Relaxed structures: F-43m ZnS(110) on R-3 TiNb3O6(10-11)

2 cells of ZnS(110) on 1 of TiNb3O6(10-11), with [1-12] along [1-10-1]; the film is strained by +4.1% and −1.1% in the plane and −0.4% along its normal. The learned potential PET-MAD placed the film on the substrate, for up to three pairs of terminations. DFT then relaxed up to 6 Å on each side of the interface, with the rest of the substrate held and the rest of the film rigid, and the same atoms of each slab alone.

The interface (24 Nb, 48 O, 20 S, 8 Ti and 20 Zn atoms), relaxed in r2SCAN+rVV10:
120
Lattice="6.6211 0 0 1.9035 6.3415 0 0 0 56" pbc="T T F"
O 1.625 0.918 6.807
O 4.371 2.261 7.252
Nb 2.299 2.566 7.566
O 7.024 3.34 7.808
Ti 5.228 3.79 8.009
O 3.219 4.379 8.178
O 5.484 5.669 8.277
Nb 1.663 0.123 8.579
Nb 4.212 1.126 9.034
O 6.366 0.586 9.175
O 5.064 3.034 9.721
Nb 7.215 2.46 9.769
Nb 3.054 3.518 10.159
O 7.782 4.29 10.473
O 3.457 5.619 10.646
O 4.437 0.357 10.969
Ti 8.093 6.026 11.101
Nb 2.516 1.01 11.214
O 0.473 1.513 11.593
O 3.21 2.823 12.061
O 8.212 5.673 12.938
O 2.437 0.65 13.41
Nb 0.383 1.143 13.764
Ti 3.346 2.489 13.901
O 5.096 1.821 13.986
O 1.324 2.892 14.344
O 3.626 4.232 14.532
Nb 1.692 5.005 14.859
Nb 4.238 6.041 15.244
O 6.368 5.482 15.377
O 3.15 1.599 15.803
Nb 5.28 1.039 15.936
Nb 1.205 2.076 16.32
O 5.891 2.848 16.647
O 1.573 4.189 16.835
O 4.422 5.259 17.193
Ti 6.172 4.591 17.279
Nb 2.513 5.938 17.416
O 5.178 0.088 17.77
O 1.306 1.407 18.242
O 6.308 4.258 19.119
O 2.437 5.576 19.591
Nb 7.004 6.068 19.945
Ti 1.442 1.073 20.082
O 3.193 0.405 20.168
O 6.041 1.475 20.526
O 1.723 2.816 20.714
Nb 6.409 3.589 21.041
Nb 2.335 4.625 21.425
O 4.464 4.066 21.558
O 1.246 0.182 21.984
Nb 5.28 5.965 22.117
Nb 5.922 0.66 22.502
O 3.988 1.432 22.829
O 6.291 2.773 23.017
O 2.518 3.843 23.375
Ti 4.268 3.175 23.46
Nb 7.231 4.522 23.598
O 5.178 5.014 23.952
O 7.927 6.332 24.424
O 4.404 2.841 25.3
O 7.147 4.158 25.769
Nb 5.102 4.657 26.129
Ti 8.056 5.99 26.261
O 3.185 5.309 26.352
O 4.158 0.058 26.689
O 6.46 1.394 26.895
Nb 4.556 2.148 27.211
O 2.535 2.608 27.63
Nb 7.034 3.227 27.607
O 7.872 5.101 28.167
Nb 3.381 4.545 28.303
Nb 5.924 5.561 28.729
O 2.097 0.008 28.985
O 4.38 1.33 29.14
Ti 2.329 1.834 29.336
O 7.204 2.396 29.585
Nb 5.301 3.112 29.848
O 3.204 3.417 30.048
O 6.029 4.9 30.592
S 2.529 5.621 32.009
Zn 6.881 5.941 32.12
S 4.812 2.072 32.186
Zn 2.907 3.423 32.362
S 1.546 2.332 33.928
Zn 5.93 3.017 34.005
S 5.701 5.357 34.008
Zn 3.516 6.311 33.952
S 4.807 2.229 35.886
Zn 2.607 3.097 35.876
S 2.457 5.454 35.861
Zn 6.853 6.219 35.853
S 1.503 2.259 37.755
Zn 5.908 3.073 37.755
S 5.765 5.43 37.755
Zn 3.55 6.244 37.755
S 4.813 2.259 39.646
Zn 2.598 3.073 39.646
S 2.455 5.43 39.646
Zn 6.86 6.244 39.646
S 1.503 2.259 41.537
Zn 5.908 3.073 41.537
S 5.765 5.43 41.537
Zn 3.55 6.244 41.537
S 4.813 2.259 43.428
Zn 2.598 3.073 43.428
S 2.455 5.43 43.428
Zn 6.86 6.244 43.428
S 1.517 2.267 45.335
Zn 5.917 3.077 45.296
S 5.779 5.438 45.335
Zn 3.558 6.247 45.296
S 4.817 2.257 47.2
S 2.458 5.428 47.2
Zn 2.601 3.072 47.278
Zn 6.864 6.242 47.278
Zn 1.956 0.129 48.671
Zn 6.218 3.3 48.671
S 1.574 2.307 49.198
S 5.836 5.478 49.198

The strained slab of F-43m ZnS(110) alone (20 S and 20 Zn atoms), relaxed in r2SCAN+rVV10:
40
Lattice="6.6211 0 0 1.9035 6.3415 0 0 0 30.24" pbc="T T F"
S 4.899 2.315 6.513
S 2.539 5.484 6.513
Zn 5.282 0.139 7.042
Zn 2.924 3.308 7.04
Zn 5.93 3.08 8.434
Zn 3.569 6.25 8.433
S 1.522 2.264 8.517
S 5.785 5.435 8.515
S 4.845 2.275 10.379
Zn 2.625 3.085 10.417
S 2.487 5.445 10.379
Zn 6.887 6.255 10.416
S 1.519 2.265 12.285
Zn 5.925 3.079 12.285
S 5.782 5.436 12.285
Zn 3.566 6.25 12.285
S 4.83 2.265 14.175
Zn 2.614 3.079 14.176
S 2.471 5.436 14.175
Zn 6.876 6.25 14.176
S 1.519 2.265 16.067
Zn 5.925 3.079 16.067
S 5.782 5.436 16.067
Zn 3.566 6.25 16.067
S 4.83 2.265 17.957
Zn 2.614 3.079 17.957
S 2.471 5.436 17.957
Zn 6.876 6.25 17.957
Zn 5.933 3.083 19.825
Zn 3.574 6.253 19.825
S 1.534 2.273 19.864
S 5.796 5.444 19.864
S 4.833 2.264 21.729
S 2.475 5.434 21.729
Zn 2.618 3.078 21.808
Zn 6.88 6.248 21.808
Zn 1.972 0.135 23.2
Zn 6.234 3.306 23.2
S 1.59 2.313 23.727
S 5.853 5.484 23.727
